Relaxed surfaces of Sr5GaO2 (Cmmm)

Miller indices refer to the conventional cell with roughly a = 5.2 Å, b = 15.6 Å, c = 5.1 Å. A slab's termination, or an adsorbate's site, needn't be the most stable one. Unless it was free, the lattice is the bulk crystal's, which may come from another functional.

A (010) slab (4 Ga, 8 O and 20 Sr atoms), relaxed in r2SCAN:
32
Lattice="5.1457 0 0 0 10.6821 0 0 0 28.3559" pbc="T T F"
Sr 0 0 7.774
Sr 0 5.341 7.774
O 2.573 0 7.894
Sr 2.573 2.671 7.898
O 2.573 5.341 7.894
Sr 2.573 8.012 7.898
Ga 0 2.671 10.21
Ga 0 8.012 10.21
Sr 2.573 0 10.285
Sr 2.573 5.341 10.285
Sr 2.573 2.671 12.464
Sr 2.573 8.012 12.464
Sr 0 0 12.923
O 2.573 0 12.861
Sr 0 5.341 12.923
O 2.573 5.341 12.861
Sr 2.573 0 15.433
Sr 2.573 5.341 15.433
O 0 0 15.495
O 0 5.341 15.495
Sr 0 2.671 15.892
Sr 0 8.012 15.892
Sr 0 0 18.071
Ga 2.573 2.671 18.146
Sr 0 5.341 18.071
Ga 2.573 8.012 18.146
O 0 0 20.461
Sr 0 2.671 20.458
O 0 5.341 20.461
Sr 0 8.012 20.458
Sr 2.573 0 20.582
Sr 2.573 5.341 20.582

A (021) slab (8 Ga, 16 O and 40 Sr atoms), relaxed in r2SCAN with the first 34 atoms held:
64
Lattice="9.7534 0 0 -2.7148 9.9269 0 0 0 32.9875" pbc="T T F"
Sr 5.471 4.164 12.097
Sr 4.114 9.127 12.097
Sr 2.269 3.288 13.051
Sr 0.911 8.251 13.051
O 7.489 4.715 13.539
O 6.132 9.679 13.539
Sr 8.219 2.248 13.576
Sr 6.862 7.211 13.576
Ga 4.688 1.282 14.295
Ga 3.33 6.245 14.295
Sr 1.156 0.316 15.015
Sr -0.201 5.28 15.015
O 0.529 2.812 15.051
O -0.829 7.775 15.051
Sr 5.749 4.24 15.539
Sr 4.392 9.203 15.539
Sr 2.547 3.364 16.494
Sr 1.189 8.327 16.494
Sr -0.656 2.488 17.448
Sr -2.014 7.451 17.448
O 4.564 3.916 17.936
O 3.207 8.879 17.936
Sr 5.294 1.448 17.973
Sr 3.937 6.411 17.973
Ga 1.763 0.482 18.692
Ga 0.405 5.446 18.692
O 7.358 2.012 19.448
Sr 6.628 4.48 19.411
O 6 6.976 19.448
Sr 5.27 9.443 19.411
Sr 2.824 3.44 19.936
Sr 1.467 8.403 19.936
Sr -0.378 2.564 20.891
Sr -1.736 7.527 20.891
Sr 0.562 0.071 7.644
Sr 6.382 4.431 8.122
Sr 3.88 9.102 8.595
Sr 1.467 3.3 9.221
Sr 0.244 7.754 9.197
O 1.906 0.715 9.376
O 0.858 5.564 9.791
Ga 6.377 7.189 9.921
Ga 7.704 2.057 9.979
Sr 4.066 1.229 10.4
O 2.263 8.622 10.435
Sr 2.997 6.052 10.65
O 3.302 3.564 10.894
Sr 0.34 0.122 11.143
Sr -1.027 5.059 11.135
Sr 6.111 1.641 21.844
Sr 4.762 6.633 21.852
O 0.433 8.127 22.094
Sr 0.738 5.639 22.337
Sr 2.385 0.535 22.587
O 1.473 3.069 22.552
Ga 5.784 9.634 23.008
Ga 7.11 4.502 23.067
O 2.878 6.127 23.197
O 4.545 1.049 23.611
Sr 3.492 3.938 23.79
Sr 2.268 8.391 23.767
Sr -0.143 2.588 24.393
Sr 7.107 7.26 24.866
Sr 5.889 1.693 25.343
